Relaxed surfaces of Sc6CGe2Se3 (C2/m)

Miller indices refer to the conventional cell with roughly a = 6.5 Å, b = 11.3 Å, c = 6.6 Å, beta = 109.1°. A slab's termination, or an adsorbate's site, needn't be the most stable one. Unless it was free, the lattice is the bulk crystal's, which may come from another functional.

A (131) slab with N added as an adsorbate (3 C, 6 Ge, 1 N, 18 Sc and 9 Se atoms), relaxed in RPBE with the first 23 atoms held:
37
Lattice="8.6287 0 0 -3.5159 10.3133 0 0 0 20.9358" pbc="T T F"
Se 2.439 0.924 6.236
Ge 0.746 6.032 6.292
Ge 2.435 9.512 6.317
Se 4.276 4.311 6.377
Se 5.882 7.737 6.441
Sc -0.116 8.6 6.503
Sc 8.422 0.27 6.634
Sc 5.517 1.856 6.598
Sc 1.219 3.361 6.582
Sc 6.956 4.876 6.634
C 7.618 2.654 6.814
Sc 3.296 6.935 6.885
Sc 7.709 2.594 9.071
Se 5.059 1.767 9.218
Ge 1.625 3.514 9.182
Sc 1.013 6.107 9.171
C 3.301 6.924 9.218
Se -0.2 8.61 9.159
Sc 2.518 9.284 9.17
Ge 8.494 0.02 9.254
Sc 4.084 4.564 9.266
Se 6.803 5.237 9.277
Sc 5.589 7.741 9.265
Sc 2.393 0.916 9.344
Sc 3.311 6.948 11.544
C 2.65 0.344 11.77
N 2.229 1.589 11.777
Sc 1.573 3.527 11.801
Sc -0.204 8.673 11.792
Sc 0.302 0.157 11.869
Sc 4.543 1.7 11.856
Sc 6.712 5.216 11.926
Se 2.42 9.55 12.029
Ge 4.144 4.401 12.145
Se 0.713 6.115 12.078
Se 7.565 2.6 12.158
Ge 5.859 7.768 12.167

A (131) slab (3 C, 6 Ge, 18 Sc and 9 Se atoms), relaxed in RPBE with the first 23 atoms held:
36
Lattice="8.6287 0 0 -3.5159 10.3133 0 0 0 20.9358" pbc="T T F"
Se 2.439 0.924 6.236
Ge 0.746 6.032 6.292
Ge 2.435 9.512 6.317
Se 4.276 4.311 6.377
Se 5.882 7.737 6.441
Sc -0.116 8.6 6.503
Sc 8.422 0.27 6.634
Sc 5.517 1.856 6.598
Sc 1.219 3.361 6.582
Sc 6.956 4.876 6.634
C 7.618 2.654 6.814
Sc 3.296 6.935 6.885
Sc 7.709 2.594 9.071
Se 5.059 1.767 9.218
Ge 1.625 3.514 9.182
Sc 1.013 6.107 9.171
C 3.301 6.924 9.218
Se -0.2 8.61 9.159
Sc 2.518 9.284 9.17
Ge 8.494 0.02 9.254
Sc 4.084 4.564 9.266
Se 6.803 5.237 9.277
Sc 5.589 7.741 9.265
Sc 2.409 0.94 9.364
C 2.503 0.874 11.623
Sc 3.307 6.914 11.551
Sc 4.604 1.681 11.836
Sc 1.688 3.279 11.802
Sc -0.354 8.985 11.802
Sc 0.269 0.172 11.853
Sc 6.718 5.246 11.932
Se 0.725 6.099 11.993
Ge 4.167 4.335 12.121
Ge 5.86 7.814 12.143
Se 2.328 9.536 12.059
Se 7.676 2.607 12.195

A (10-1) slab with N added as an adsorbate (3 C, 6 Ge, 1 N, 18 Sc and 9 Se atoms), relaxed in RPBE with the first 23 atoms held:
37
Lattice="7.7308 0 0 0 11.5044 0 0 0 20.8991" pbc="T T F"
Se 1.985 5.752 6.145
Ge 5.816 1.932 6.291
Ge 5.816 9.573 6.291
Se 1.94 1.958 6.424
Se 1.94 9.546 6.424
Sc 3.913 0 6.514
Sc 7.501 4.028 6.584
Sc 4.201 4.069 6.569
Sc 4.201 7.436 6.569
Sc 7.501 7.477 6.584
C 5.76 5.752 6.756
Sc 0.001 0 6.864
Sc 5.837 5.752 8.996
C 0 0 9.2
Se 3.865 0 9.2
Sc 1.703 1.773 9.236
Sc 6.028 1.773 9.163
Ge 0 3.836 9.2
Se 3.865 3.769 9.2
Ge 0 7.669 9.2
Se 3.865 7.736 9.2
Sc 1.703 9.732 9.236
Sc 6.028 9.732 9.163
Sc 1.895 5.777 9.396
Sc 7.729 0.008 11.519
Sc 7.713 3.775 11.812
N 1.41 5.26 11.79
C 2.352 6.178 11.782
Sc 0.285 7.39 11.839
Sc 3.829 7.676 11.814
Sc 3.469 4.117 11.854
Sc 3.811 11.463 11.873
Se 5.696 1.893 12.013
Se 5.863 9.584 12.011
Ge 1.896 1.877 12.14
Ge 1.91 9.591 12.146
Se 5.746 5.726 12.257

A (10-1) slab (3 C, 6 Ge, 18 Sc and 9 Se atoms), relaxed in RPBE with the first 23 atoms held:
36
Lattice="7.7308 0 0 0 11.5044 0 0 0 20.8991" pbc="T T F"
Se 1.985 5.752 6.145
Ge 5.816 1.932 6.291
Ge 5.816 9.573 6.291
Se 1.94 1.958 6.424
Se 1.94 9.546 6.424
Sc 3.913 0 6.514
Sc 7.501 4.028 6.584
Sc 4.201 4.069 6.569
Sc 4.201 7.436 6.569
Sc 7.501 7.477 6.584
C 5.76 5.752 6.756
Sc 0.001 0 6.864
Sc 5.837 5.752 8.996
C 0 0 9.2
Se 3.865 0 9.2
Sc 1.703 1.773 9.236
Sc 6.028 1.773 9.163
Ge 0 3.836 9.2
Se 3.865 3.769 9.2
Ge 0 7.669 9.2
Se 3.865 7.736 9.2
Sc 1.703 9.732 9.236
Sc 6.028 9.732 9.163
Sc 1.893 5.752 9.404
Sc 7.729 0.007 11.536
C 1.975 5.757 11.645
Sc 0.234 4.029 11.815
Sc 3.543 4.068 11.83
Sc 3.525 7.437 11.831
Sc 0.227 7.482 11.815
Sc 3.816 11.502 11.886
Se 5.79 1.963 11.974
Se 5.793 9.55 11.974
Ge 1.919 1.937 12.11
Ge 1.914 9.574 12.11
Se 5.748 5.758 12.252
